Relaxed structures from a DFT study of an adatom of Ta on free-standing monolayer 2H-WSe2

They can include metastable forms and reference structures, such as a clean host or a free molecule. Learned potentials proposed many of the starting structures, and made any amorphous part.

A slab (Se72TaW36, charge -1, net moment 2 μB), relaxed in r2SCAN+rVV10:
109
Lattice="19.7951 0 0 -9.8975 17.143 0 0 0 19" pbc="T T F"
Se 8.245 4.755 7.433
Se 11.552 4.755 7.433
Se -3.284 7.594 7.419
Se 3.286 7.594 7.419
Se 6.596 7.608 7.402
Se 9.899 7.617 7.398
Se 13.201 7.608 7.403
Se -4.924 10.463 7.388
Se -1.64 10.464 7.403
Se 1.641 10.464 7.402
Se 4.926 10.463 7.387
Se 8.251 10.494 7.388
Se 11.547 10.494 7.389
Se -6.545 13.32 7.403
Se -3.284 13.346 7.425
Se 0 13.338 7.416
Se 3.285 13.346 7.424
Se 6.546 13.319 7.401
Se -1.645 16.205 7.449
Se 1.646 16.205 7.448
Se 6.58 1.914 7.49
Se 9.899 1.913 7.451
Se 13.217 1.914 7.489
Se 4.942 4.736 7.477
Se 14.855 4.736 7.477
Se 0.001 7.572 7.456
Se 9.898 13.407 7.475
Se -8.099 16.211 7.508
Se -4.926 16.219 7.507
Se 4.927 16.219 7.506
Se 8.101 16.209 7.504
Se 3.255 1.916 7.625
Se 16.543 1.916 7.625
Se -1.63 4.685 7.572
Se 1.632 4.685 7.571
Se 0.001 1.658 7.988
W 6.64 0.001 9.15
W 9.898 0.005 9.115
W 13.157 0.001 9.149
W 8.257 2.868 9.121
W 11.54 2.868 9.12
W -3.317 5.744 9.136
W 3.319 5.745 9.136
W 6.609 5.727 9.099
W 9.899 5.724 9.081
W 13.189 5.727 9.099
W -4.942 8.571 9.062
W -1.65 8.577 9.087
W 1.651 8.577 9.086
W 4.944 8.571 9.061
W 8.248 8.585 9.053
W 11.549 8.585 9.053
W -6.569 11.404 9.056
W -3.283 11.421 9.066
W 0.001 11.425 9.071
W 3.285 11.421 9.065
W 6.571 11.403 9.055
W 9.899 11.435 9.062
W -8.102 14.272 9.121
W -4.919 14.262 9.119
W -1.633 14.282 9.095
W 1.634 14.282 9.095
W 4.92 14.261 9.117
W 8.103 14.272 9.119
W 16.394 0.002 9.25
W 4.972 2.873 9.196
W 14.826 2.873 9.196
W 0.001 5.735 9.198
W 9.896 16.488 9.214
W 3.404 0.004 9.253
W 1.703 2.917 9.363
W 18.096 2.916 9.363
Se 9.898 7.645 10.722
Se 13.187 7.65 10.733
Se 6.61 7.65 10.732
Se -4.932 10.461 10.727
Se -1.645 10.483 10.74
Se 1.647 10.483 10.74
Se 4.933 10.461 10.726
Se 8.249 10.482 10.717
Se 11.547 10.482 10.718
Se 9.897 13.344 10.717
Se 6.65 1.914 10.82
Se 9.899 1.912 10.783
Se 13.147 1.913 10.819
Se 4.988 4.817 10.808
Se 8.263 4.79 10.764
Se 11.534 4.79 10.764
Se 14.809 4.816 10.808
Se -3.316 7.671 10.761
Se 0.001 7.686 10.786
Se 3.318 7.671 10.76
Se -6.527 13.236 10.781
Se 6.528 13.235 10.779
Se -3.265 13.301 10.757
Se 0.001 13.313 10.754
Se 3.267 13.301 10.756
Se -4.822 16.138 10.844
Se 4.825 16.138 10.842
Se -1.612 16.17 10.788
Se 1.615 16.169 10.787
Se 3.389 1.923 10.935
Se 16.409 1.922 10.934
Se -1.724 4.931 10.885
Se 1.727 4.932 10.885
Se -7.927 15.995 11.048
Se 7.929 15.995 11.046
Se 0.001 2.586 11.359
Ta 0.002 0.23 11.613

A slab (Se72TaW36, charge -1, net moment 4 μB), relaxed in r2SCAN+rVV10:
109
Lattice="19.7951 0 0 -9.8975 17.143 0 0 0 19" pbc="T T F"
Se 9.898 1.904 7.047
Se 8.247 4.761 7.044
Se 11.548 4.762 7.044
Se 6.598 7.62 7.045
Se 9.898 7.622 7.045
Se 13.197 7.621 7.045
Se -1.648 10.472 7.048
Se 1.65 10.472 7.049
Se 0.001 13.332 7.049
Se -1.651 16.19 7.048
Se 1.652 16.19 7.048
Se 3.298 1.912 7.075
Se 6.594 1.905 7.057
Se 13.201 1.905 7.057
Se 16.497 1.913 7.074
Se -1.643 4.734 7.08
Se 1.644 4.734 7.081
Se 4.946 4.755 7.061
Se 14.849 4.756 7.06
Se -3.295 7.613 7.051
Se 0.001 7.6 7.062
Se 3.296 7.612 7.051
Se -4.948 10.478 7.05
Se 4.949 10.478 7.05
Se 8.254 10.485 7.057
Se 11.542 10.485 7.056
Se -6.608 13.344 7.077
Se -3.305 13.337 7.054
Se 3.306 13.337 7.054
Se 6.61 13.345 7.077
Se 9.898 13.35 7.077
Se -8.273 16.211 7.144
Se -4.967 16.201 7.081
Se 4.968 16.201 7.081
Se 8.275 16.212 7.145
Se 0 1.838 7.202
W 6.611 0 8.721
W 13.185 0 8.721
W 4.954 2.855 8.735
W 8.251 2.86 8.713
W 11.544 2.86 8.712
W 14.841 2.856 8.734
W -3.299 5.716 8.724
W 0 5.703 8.745
W 3.3 5.716 8.724
W 6.604 5.718 8.713
W 9.898 5.714 8.708
W 13.192 5.719 8.712
W -4.949 8.57 8.711
W -1.648 8.57 8.716
W 1.649 8.57 8.717
W 4.949 8.57 8.711
W 8.248 8.57 8.712
W 11.548 8.57 8.711
W -3.294 11.429 8.714
W 0.001 11.425 8.712
W 3.296 11.429 8.715
W 6.596 11.42 8.722
W 9.898 11.434 8.731
W 13.2 11.42 8.721
W -4.944 14.281 8.734
W -1.648 14.285 8.714
W 1.65 14.285 8.714
W 4.945 14.281 8.734
W 0.001 17.141 8.712
W 3.306 0.046 8.753
W 16.489 0.049 8.752
W 1.699 2.855 8.773
W 18.095 2.856 8.771
W 8.254 14.271 8.765
W 11.543 14.271 8.765
W 9.901 17.078 8.875
Se 3.334 1.919 10.449
Se 6.615 1.906 10.388
Se 9.898 1.906 10.376
Se 13.18 1.906 10.387
Se 16.461 1.921 10.449
Se -1.668 4.785 10.412
Se 1.668 4.786 10.413
Se 4.961 4.771 10.386
Se 8.252 4.764 10.376
Se 11.544 4.764 10.376
Se 14.834 4.771 10.385
Se -3.301 7.624 10.381
Se 0 7.624 10.388
Se 3.302 7.625 10.382
Se 6.6 7.621 10.377
Se 9.898 7.617 10.374
Se 13.196 7.621 10.377
Se -4.941 10.469 10.379
Se -1.647 10.475 10.379
Se 1.648 10.475 10.379
Se 4.942 10.469 10.38
Se 8.247 10.467 10.385
Se 11.549 10.466 10.385
Se -6.576 13.305 10.401
Se -3.288 13.329 10.386
Se 0.001 13.331 10.377
Se 3.289 13.329 10.386
Se 6.578 13.306 10.401
Se 9.898 13.317 10.434
Se -4.926 16.193 10.394
Se -1.64 16.187 10.382
Se 1.642 16.188 10.382
Se 4.927 16.194 10.393
Se -8.144 16.117 10.522
Se 8.147 16.12 10.52
Se -0.001 2.108 10.642
Ta 0.004 0.023 11.956

A slab (Se72TaW36, charge -1, net moment 2 μB), relaxed in HSE06:
109
Lattice="19.7233 0 0 -9.8616 17.0809 0 0 0 19" pbc="T T F"
Se -3.272 7.56 7.445
Se 3.272 7.56 7.446
Se 6.571 7.577 7.427
Se 9.862 7.587 7.421
Se 13.152 7.577 7.427
Se -4.904 10.421 7.412
Se -1.632 10.421 7.428
Se 1.633 10.421 7.428
Se 4.904 10.422 7.412
Se 8.219 10.456 7.41
Se 11.505 10.455 7.409
Se -6.508 13.268 7.422
Se 0 13.288 7.444
Se 6.509 13.268 7.422
Se 6.556 1.905 7.522
Se 9.862 1.903 7.482
Se 13.168 1.905 7.522
Se 4.924 4.714 7.507
Se 8.215 4.735 7.461
Se 11.509 4.734 7.461
Se 14.799 4.713 7.507
Se 0 7.535 7.484
Se -3.267 13.296 7.451
Se 3.268 13.296 7.451
Se 9.862 13.368 7.504
Se -8.055 16.149 7.531
Se -1.639 16.145 7.479
Se 1.639 16.145 7.479
Se 8.056 16.149 7.53
Se -4.907 16.162 7.54
Se 4.908 16.162 7.54
Se -1.625 4.655 7.61
Se 1.625 4.654 7.61
Se 3.24 1.909 7.664
Se 16.484 1.909 7.664
Se 0 1.639 8.018
W 9.862 0.002 9.142
W 8.227 2.857 9.147
W 11.497 2.857 9.147
W 6.585 5.705 9.122
W 9.862 5.702 9.104
W 13.138 5.705 9.122
W -4.924 8.536 9.082
W -1.643 8.541 9.11
W 1.644 8.541 9.11
W 4.924 8.536 9.083
W 8.217 8.553 9.072
W 11.507 8.553 9.072
W -6.544 11.361 9.074
W -3.27 11.376 9.087
W 0 11.379 9.094
W 3.27 11.376 9.088
W 6.544 11.361 9.074
W 9.862 11.394 9.077
W -8.056 14.213 9.138
W -4.895 14.206 9.142
W -1.626 14.228 9.121
W 1.626 14.228 9.121
W 4.895 14.206 9.142
W 8.057 14.213 9.138
W 6.618 -0.001 9.178
W 13.106 -0.002 9.178
W 4.955 2.861 9.226
W 14.768 2.861 9.226
W 0 5.71 9.227
W 3.308 5.72 9.162
W 16.415 5.72 9.162
W 9.861 16.403 9.219
W 3.394 0.004 9.285
W 16.33 0.004 9.285
W 1.693 2.894 9.404
W 18.03 2.894 9.403
Se 6.586 7.624 10.75
Se 9.862 7.619 10.738
Se 13.137 7.623 10.75
Se -4.915 10.42 10.742
Se 4.915 10.42 10.742
Se 8.22 10.446 10.731
Se 11.504 10.446 10.731
Se 9.862 13.301 10.72
Se 6.63 1.905 10.845
Se 9.862 1.904 10.806
Se 13.094 1.904 10.845
Se 4.972 4.801 10.831
Se 8.234 4.774 10.785
Se 11.49 4.774 10.785
Se 14.751 4.801 10.83
Se -3.306 7.642 10.779
Se 3.306 7.642 10.78
Se 0 7.656 10.807
Se -1.64 10.441 10.759
Se 1.64 10.441 10.759
Se -6.495 13.181 10.8
Se -3.25 13.248 10.778
Se 3.251 13.248 10.778
Se 6.496 13.181 10.8
Se 0 13.259 10.776
Se -1.605 16.107 10.812
Se 1.606 16.106 10.812
Se -1.723 4.915 10.908
Se 1.723 4.915 10.909
Se -4.802 16.074 10.868
Se 4.803 16.074 10.867
Se 3.385 1.915 10.965
Se 16.339 1.914 10.965
Se -7.891 15.919 11.069
Se 7.893 15.92 11.068
Se -0.001 2.607 11.411
Ta 0.002 0.244 11.591

A slab (Se72TaW36, charge -1, net moment 6 μB), relaxed in HSE06:
109
Lattice="19.7233 0 0 -9.8616 17.0809 0 0 0 19" pbc="T T F"
Se 9.862 1.897 7.043
Se 8.217 4.743 7.042
Se 11.507 4.744 7.042
Se -3.285 7.589 7.045
Se 3.286 7.589 7.046
Se 6.574 7.592 7.043
Se 9.862 7.593 7.042
Se 13.15 7.592 7.043
Se -4.931 10.441 7.045
Se -1.644 10.438 7.044
Se 1.645 10.438 7.044
Se 4.932 10.441 7.045
Se 0.001 13.285 7.044
Se -1.646 16.131 7.045
Se 1.647 16.131 7.045
Se 0.001 1.865 7.145
Se 3.283 1.895 7.076
Se 6.568 1.897 7.053
Se 13.156 1.897 7.053
Se 16.441 1.895 7.075
Se -1.641 4.73 7.068
Se 1.642 4.73 7.068
Se 4.927 4.739 7.053
Se 14.797 4.739 7.053
Se 0 7.582 7.052
Se 8.221 10.444 7.053
Se 11.503 10.444 7.053
Se -6.585 13.294 7.067
Se -3.295 13.29 7.052
Se 3.296 13.29 7.052
Se 6.586 13.294 7.067
Se 9.862 13.29 7.075
Se -8.246 16.148 7.145
Se -4.944 16.137 7.068
Se 4.945 16.137 7.067
Se 8.248 16.149 7.146
W 9.862 -0.001 8.704
W 4.935 2.849 8.724
W 8.22 2.847 8.705
W 11.504 2.847 8.705
W 14.79 2.849 8.723
W -3.289 5.7 8.714
W 0.001 5.693 8.727
W 3.29 5.7 8.714
W 6.576 5.695 8.705
W 9.862 5.693 8.701
W 13.148 5.695 8.705
W -4.929 8.541 8.704
W -1.643 8.542 8.707
W 1.644 8.542 8.707
W 4.93 8.541 8.704
W 8.218 8.538 8.705
W 11.506 8.538 8.705
W -6.569 11.382 8.714
W -3.285 11.386 8.707
W 0.001 11.387 8.704
W 3.286 11.386 8.707
W 6.57 11.382 8.714
W 9.862 11.383 8.724
W -4.931 14.234 8.726
W -1.642 14.233 8.707
W 1.643 14.233 8.707
W 4.932 14.234 8.727
W -3.28 17.079 8.714
W 3.281 17.079 8.714
W 0.001 0.001 8.827
W 3.309 0.017 8.751
W 16.415 0.017 8.751
W 1.669 2.857 8.752
W 18.055 2.856 8.751
W 8.223 14.206 8.751
W 11.502 14.206 8.751
Se 3.309 1.91 10.415
Se 6.586 1.899 10.375
Se 9.862 1.897 10.365
Se 13.138 1.9 10.374
Se 16.415 1.91 10.415
Se 8.221 4.746 10.364
Se 11.504 4.746 10.364
Se -1.656 4.772 10.393
Se 1.656 4.772 10.394
Se 4.939 4.753 10.375
Se 14.786 4.754 10.374
Se -3.289 7.599 10.37
Se 0 7.6 10.373
Se 3.289 7.599 10.37
Se 6.574 7.591 10.365
Se 9.862 7.589 10.364
Se 13.15 7.592 10.365
Se -4.924 10.433 10.37
Se -1.641 10.439 10.367
Se 1.642 10.439 10.367
Se 4.925 10.433 10.37
Se 8.214 10.427 10.375
Se 11.51 10.427 10.375
Se -6.556 13.26 10.393
Se -3.279 13.28 10.373
Se 0.001 13.283 10.367
Se 3.28 13.281 10.373
Se 6.558 13.261 10.394
Se 9.862 13.26 10.415
Se -4.9 16.129 10.393
Se -1.635 16.129 10.37
Se 1.636 16.129 10.37
Se 4.902 16.129 10.393
Se 0 2.04 10.528
Se -8.095 16.061 10.527
Se 8.096 16.062 10.526
Ta 0.002 0 11.958

A slab (Se72TaW36, charge -1, net moment 4 μB), relaxed in HSE06:
109
Lattice="19.7233 0 0 -9.8616 17.0809 0 0 0 19" pbc="T T F"
Se 6.572 1.9 7.048
Se 9.861 1.899 7.037
Se 13.151 1.9 7.048
Se 8.217 4.748 7.036
Se 11.505 4.748 7.035
Se -3.284 7.585 7.043
Se 3.284 7.585 7.043
Se 6.575 7.597 7.038
Se 9.862 7.599 7.038
Se 13.148 7.597 7.038
Se -4.931 10.442 7.043
Se -1.643 10.434 7.04
Se 1.644 10.434 7.041
Se 4.932 10.442 7.043
Se -3.294 13.29 7.047
Se 0 13.284 7.04
Se 3.295 13.29 7.047
Se -1.645 16.132 7.039
Se 1.646 16.132 7.039
Se 3.291 1.905 7.069
Se 16.431 1.906 7.067
Se -1.638 4.713 7.074
Se 1.638 4.713 7.075
Se 4.929 4.74 7.053
Se 14.793 4.741 7.052
Se 0 7.571 7.054
Se 8.225 10.453 7.053
Se 11.499 10.453 7.052
Se -6.589 13.302 7.077
Se 6.591 13.303 7.077
Se 9.862 13.309 7.082
Se -4.948 16.142 7.073
Se 4.948 16.143 7.073
Se -0.001 1.818 7.203
Se -8.248 16.162 7.155
Se 8.25 16.164 7.157
W 3.307 0.048 8.749
W 6.588 0.001 8.709
W 9.862 0 8.698
W 13.136 0.002 8.709
W 16.415 0.052 8.747
W 4.94 2.848 8.724
W 14.782 2.849 8.723
W 8.223 2.852 8.699
W 11.5 2.852 8.699
W -3.289 5.697 8.712
W 0 5.682 8.733
W 3.289 5.696 8.713
W 6.58 5.7 8.701
W 9.862 5.697 8.696
W 13.143 5.701 8.7
W -4.93 8.541 8.7
W -1.643 8.539 8.704
W 1.643 8.539 8.705
W 4.93 8.541 8.7
W 8.218 8.543 8.702
W 11.505 8.543 8.701
W -6.57 11.381 8.713
W -3.283 11.387 8.703
W 0 11.385 8.7
W 3.284 11.388 8.703
W 6.57 11.381 8.713
W 9.862 11.395 8.726
W -4.925 14.232 8.726
W -1.642 14.234 8.702
W 1.642 14.234 8.702
W 4.926 14.233 8.726
W 1.703 2.841 8.762
W 18.018 2.842 8.76
W 8.224 14.224 8.767
W 11.501 14.224 8.767
W 9.866 17.012 8.897
Se 3.331 1.916 10.437
Se 6.595 1.901 10.372
Se 9.862 1.9 10.359
Se 13.128 1.902 10.371
Se 16.391 1.918 10.437
Se 8.223 4.75 10.36
Se 11.501 4.75 10.359
Se -1.662 4.765 10.395
Se 1.662 4.766 10.396
Se 4.945 4.757 10.371
Se 14.778 4.758 10.37
Se -3.289 7.597 10.366
Se 0 7.596 10.372
Se 3.289 7.597 10.367
Se 6.575 7.596 10.362
Se 9.862 7.592 10.36
Se 13.148 7.596 10.362
Se -4.922 10.431 10.366
Se -1.641 10.437 10.363
Se 1.641 10.437 10.363
Se 4.922 10.432 10.366
Se 8.215 10.431 10.373
Se 11.509 10.431 10.373
Se -6.549 13.257 10.391
Se -3.273 13.28 10.371
Se 0 13.283 10.361
Se 3.274 13.281 10.371
Se 6.55 13.258 10.391
Se 9.862 13.269 10.429
Se -4.898 16.136 10.384
Se -1.633 16.13 10.366
Se 1.634 16.13 10.365
Se 4.9 16.137 10.384
Se -8.085 16.057 10.533
Se 8.089 16.06 10.53
Se -0.001 2.075 10.594
Ta 9.866 17.069 11.965

A slab (Se72TaW36, charge -2, net moment 1 μB), relaxed in r2SCAN+rVV10:
109
Lattice="19.7951 0 0 -9.8975 17.143 0 0 0 19" pbc="T T F"
Se 9.876 1.907 7.392
Se 13.196 1.903 7.369
Se 16.517 1.891 7.41
Se -1.645 4.797 7.391
Se 8.23 4.763 7.422
Se 11.531 4.769 7.381
Se 14.846 4.761 7.369
Se -3.301 7.649 7.365
Se 0.014 7.618 7.408
Se 3.31 7.611 7.435
Se 6.6 7.617 7.437
Se 9.887 7.632 7.422
Se 13.182 7.634 7.391
Se -4.96 10.5 7.408
Se -1.652 10.488 7.39
Se 1.655 10.472 7.398
Se 4.961 10.47 7.435
Se -0.012 13.329 7.391
Se 3.307 13.32 7.409
Se -3.334 13.352 7.448
Se -1.677 16.187 7.41
Se 1.622 16.175 7.366
Se 4.919 16.167 7.393
Se 6.565 1.907 7.469
Se 0.075 2.001 7.475
Se 4.941 4.733 7.479
Se 1.675 4.766 7.463
Se 8.268 10.496 7.478
Se 11.527 10.502 7.468
Se 6.607 13.309 7.464
Se 8.201 16.076 7.475
Se 3.289 1.84 7.606
Se -6.646 13.386 7.567
Se 9.947 13.373 7.606
Se -5.02 16.204 7.568
Se -8.435 16.297 7.974
W 11.547 2.857 9.036
W 14.844 2.858 9.04
W 13.196 5.713 9.036
W -3.318 5.759 9.031
W -4.944 8.575 9.048
W -1.653 8.583 9.048
W 1.637 14.281 9.05
W -0.001 17.135 9.049
W 3.25 17.136 9.032
W -1.654 2.925 9.072
W 8.254 2.86 9.088
W -0.005 5.732 9.09
W 3.301 5.736 9.129
W 6.604 5.719 9.108
W 9.896 5.714 9.069
W 1.651 8.586 9.077
W 4.951 8.569 9.1
W 8.245 8.562 9.107
W 11.547 8.563 9.087
W -6.575 11.395 9.126
W -3.289 11.42 9.076
W 0.002 11.426 9.057
W 3.287 11.419 9.078
W 6.58 11.414 9.129
W -1.639 14.279 9.077
W 4.93 14.28 9.092
W -3.26 17.137 9.128
W 6.538 17.11 9.073
W 19.298 0.286 9.227
W 1.712 2.945 9.21
W 4.959 2.858 9.185
W 9.901 11.417 9.184
W 8.203 14.187 9.21
W -4.921 14.268 9.194
W 3.384 0.006 9.361
W 11.583 14.206 9.36
Se 9.924 1.9 10.718
Se 13.194 1.905 10.694
Se 16.469 1.919 10.741
Se -1.708 4.825 10.727
Se 11.561 4.753 10.708
Se 14.844 4.763 10.694
Se -3.302 7.632 10.713
Se -0.015 7.646 10.732
Se 13.213 7.597 10.716
Se -4.909 10.429 10.749
Se -1.636 10.468 10.726
Se 1.635 10.483 10.741
Se 0.013 13.323 10.726
Se 3.268 13.332 10.733
Se -1.59 16.177 10.75
Se 1.636 16.184 10.714
Se 4.864 16.207 10.728
Se 6.655 1.909 10.796
Se 4.968 4.798 10.802
Se 8.269 4.762 10.751
Se 1.651 4.873 10.824
Se 6.597 7.618 10.771
Se 9.907 7.599 10.751
Se 3.292 7.652 10.767
Se 8.225 10.44 10.802
Se 11.571 10.423 10.795
Se 4.916 10.464 10.767
Se -3.231 13.293 10.778
Se 6.503 13.274 10.824
Se 3.331 1.966 10.923
Se -6.48 13.175 10.878
Se 9.859 13.273 10.922
Se -4.755 16.165 10.879
Se -0.015 2.21 10.977
Se 7.979 16.05 10.981
Se -7.626 15.826 11.423
Ta -9.674 17.017 11.635

A slab (Se72TaW36, charge -2, net moment 1 μB), relaxed in r2SCAN+rVV10:
109
Lattice="19.7951 0 0 -9.8975 17.143 0 0 0 19" pbc="T T F"
Se 3.31 1.91 7.095
Se 6.59 1.906 7.101
Se 9.898 1.903 7.088
Se 13.206 1.906 7.101
Se 16.486 1.911 7.095
Se -1.642 4.728 7.126
Se 1.643 4.729 7.126
Se 4.946 4.753 7.101
Se 8.247 4.761 7.085
Se 11.549 4.761 7.085
Se 14.85 4.753 7.101
Se -3.294 7.616 7.089
Se 0 7.601 7.101
Se 3.295 7.616 7.089
Se 6.597 7.62 7.088
Se 9.898 7.62 7.085
Se 13.199 7.62 7.088
Se -4.949 10.481 7.089
Se -1.65 10.476 7.091
Se 1.65 10.476 7.091
Se 4.95 10.481 7.089
Se 8.254 10.483 7.101
Se 11.542 10.483 7.101
Se -3.314 13.342 7.101
Se 0 13.333 7.091
Se 3.315 13.342 7.101
Se 9.898 13.322 7.096
Se -6.623 13.356 7.126
Se 6.623 13.356 7.126
Se -4.98 16.2 7.125
Se -1.654 16.188 7.089
Se 1.655 16.188 7.088
Se 4.981 16.2 7.126
Se 0.001 1.82 7.275
Se -8.321 16.233 7.276
Se 8.321 16.232 7.274
W 9.898 5.714 8.748
W 6.608 -0.001 8.759
W 13.188 0 8.759
W 3.312 0.09 8.795
W 16.486 0.09 8.795
W 1.734 2.821 8.795
W 18.063 2.82 8.796
W 4.941 2.852 8.779
W 8.252 2.86 8.752
W 11.544 2.86 8.753
W 14.854 2.852 8.78
W -3.303 5.722 8.759
W 0.001 5.707 8.781
W 3.304 5.722 8.759
W 6.604 5.715 8.753
W 13.192 5.715 8.753
W -4.945 8.573 8.751
W -1.648 8.572 8.756
W 1.649 8.572 8.756
W 4.946 8.573 8.751
W 8.25 8.566 8.753
W 11.546 8.566 8.753
W -6.593 11.421 8.76
W -3.298 11.429 8.756
W 0 11.428 8.754
W 3.299 11.429 8.756
W 6.594 11.421 8.759
W 9.898 11.437 8.78
W 8.322 14.232 8.796
W 11.475 14.231 8.796
W -4.954 14.289 8.781
W -1.649 14.284 8.756
W 1.65 14.284 8.756
W 4.955 14.289 8.781
W 0.001 17.139 8.751
W -0.001 0 9.06
Se 6.612 1.906 10.425
Se 9.898 1.903 10.415
Se 13.183 1.906 10.425
Se -1.671 4.768 10.431
Se 1.672 4.768 10.431
Se 4.957 4.772 10.425
Se 8.252 4.763 10.416
Se 11.544 4.763 10.416
Se 14.839 4.772 10.425
Se -3.299 7.625 10.421
Se 0 7.623 10.427
Se 3.3 7.625 10.421
Se 6.598 7.619 10.415
Se 9.898 7.615 10.416
Se 13.198 7.619 10.415
Se -4.943 10.472 10.421
Se -1.648 10.477 10.42
Se 1.649 10.477 10.42
Se 4.944 10.472 10.421
Se 8.243 10.464 10.425
Se 11.553 10.464 10.425
Se -6.603 13.311 10.432
Se -3.295 13.331 10.427
Se 0 13.331 10.42
Se 3.296 13.331 10.427
Se 6.604 13.311 10.431
Se -4.931 16.206 10.432
Se -1.643 16.188 10.421
Se 1.644 16.188 10.421
Se 4.933 16.206 10.431
Se 3.326 1.919 10.519
Se 16.47 1.919 10.519
Se 9.898 13.303 10.52
Se 0.002 2.101 10.77
Se -8.077 16.092 10.77
Se 8.078 16.092 10.769
Ta 0 -0.001 11.915

A slab (Se72TaW36, charge -2, net moment 3 μB), relaxed in r2SCAN+rVV10:
109
Lattice="19.7951 0 0 -9.8975 17.143 0 0 0 19" pbc="T T F"
Se 6.583 1.902 7.249
Se 9.896 1.903 7.21
Se 13.214 1.903 7.214
Se 4.948 4.748 7.24
Se 14.857 4.749 7.214
Se -1.65 4.761 7.243
Se 8.246 4.759 7.214
Se 11.55 4.761 7.208
Se -3.299 7.635 7.199
Se 0.003 7.613 7.217
Se 3.302 7.618 7.215
Se 6.602 7.617 7.218
Se 9.9 7.623 7.214
Se 13.197 7.622 7.21
Se -4.957 10.494 7.218
Se -1.655 10.485 7.205
Se 1.648 10.478 7.206
Se 4.952 10.475 7.215
Se 8.261 10.484 7.24
Se 11.542 10.492 7.249
Se -0.009 13.334 7.205
Se 3.306 13.335 7.217
Se -3.328 13.351 7.248
Se -1.669 16.189 7.218
Se 1.637 16.183 7.199
Se 4.95 16.193 7.243
Se 3.298 1.875 7.329
Se 16.53 1.886 7.279
Se 0.047 1.956 7.29
Se 1.661 4.755 7.26
Se 6.61 13.328 7.26
Se -6.629 13.373 7.301
Se 9.923 13.351 7.329
Se 8.228 16.126 7.29
Se -4.998 16.198 7.301
Se -8.435 16.299 7.673
W -1.597 2.892 8.947
W 4.962 2.87 8.937
W 8.257 2.859 8.884
W 11.554 2.853 8.869
W 14.843 2.859 8.896
W -3.316 5.749 8.876
W -0.003 5.732 8.904
W 3.315 5.738 8.9
W 6.606 5.716 8.886
W 9.898 5.714 8.873
W 13.204 5.712 8.869
W -4.944 8.58 8.87
W -1.65 8.583 8.87
W 1.651 8.58 8.875
W 4.947 8.573 8.879
W 8.251 8.565 8.886
W 11.55 8.563 8.884
W -6.582 11.421 8.913
W -3.295 11.424 8.884
W -0.003 11.431 8.869
W 3.293 11.424 8.875
W 6.586 11.404 8.9
W 9.893 11.411 8.937
W -1.643 14.285 8.884
W 1.64 14.281 8.87
W 4.932 14.281 8.904
W -3.284 17.134 8.913
W -0.004 17.135 8.87
W 3.261 17.141 8.876
W 6.594 17.081 8.947
W 1.7 2.895 8.968
W 8.241 14.224 8.968
W -4.949 14.287 8.956
W 3.377 0.027 9.053
W 19.367 0.248 9.069
W 11.563 14.205 9.053
Se 9.91 1.901 10.536
Se 13.19 1.903 10.544
Se 8.26 4.765 10.545
Se 11.552 4.759 10.53
Se 14.845 4.769 10.544
Se -3.301 7.644 10.541
Se -0.002 7.645 10.546
Se 6.599 7.619 10.545
Se 9.902 7.608 10.545
Se 13.206 7.611 10.536
Se -1.641 10.477 10.541
Se 1.643 10.481 10.537
Se 0.004 13.327 10.541
Se 3.277 13.323 10.546
Se 1.628 16.181 10.541
Se 6.634 1.911 10.572
Se 16.492 1.908 10.586
Se -1.685 4.829 10.566
Se 1.673 4.842 10.588
Se 4.969 4.792 10.573
Se 3.301 7.645 10.552
Se 8.232 10.445 10.573
Se 11.56 10.444 10.572
Se -4.929 10.457 10.555
Se 4.928 10.463 10.552
Se -6.536 13.248 10.646
Se -3.268 13.316 10.566
Se 6.542 13.274 10.588
Se -4.844 16.18 10.646
Se -1.622 16.183 10.555
Se 4.874 16.188 10.566
Se 3.343 1.949 10.662
Se 9.881 13.274 10.662
Se 0.028 2.2 10.834
Se 8.008 16.02 10.834
Se -7.88 15.978 11.001
Ta -9.843 17.112 11.801
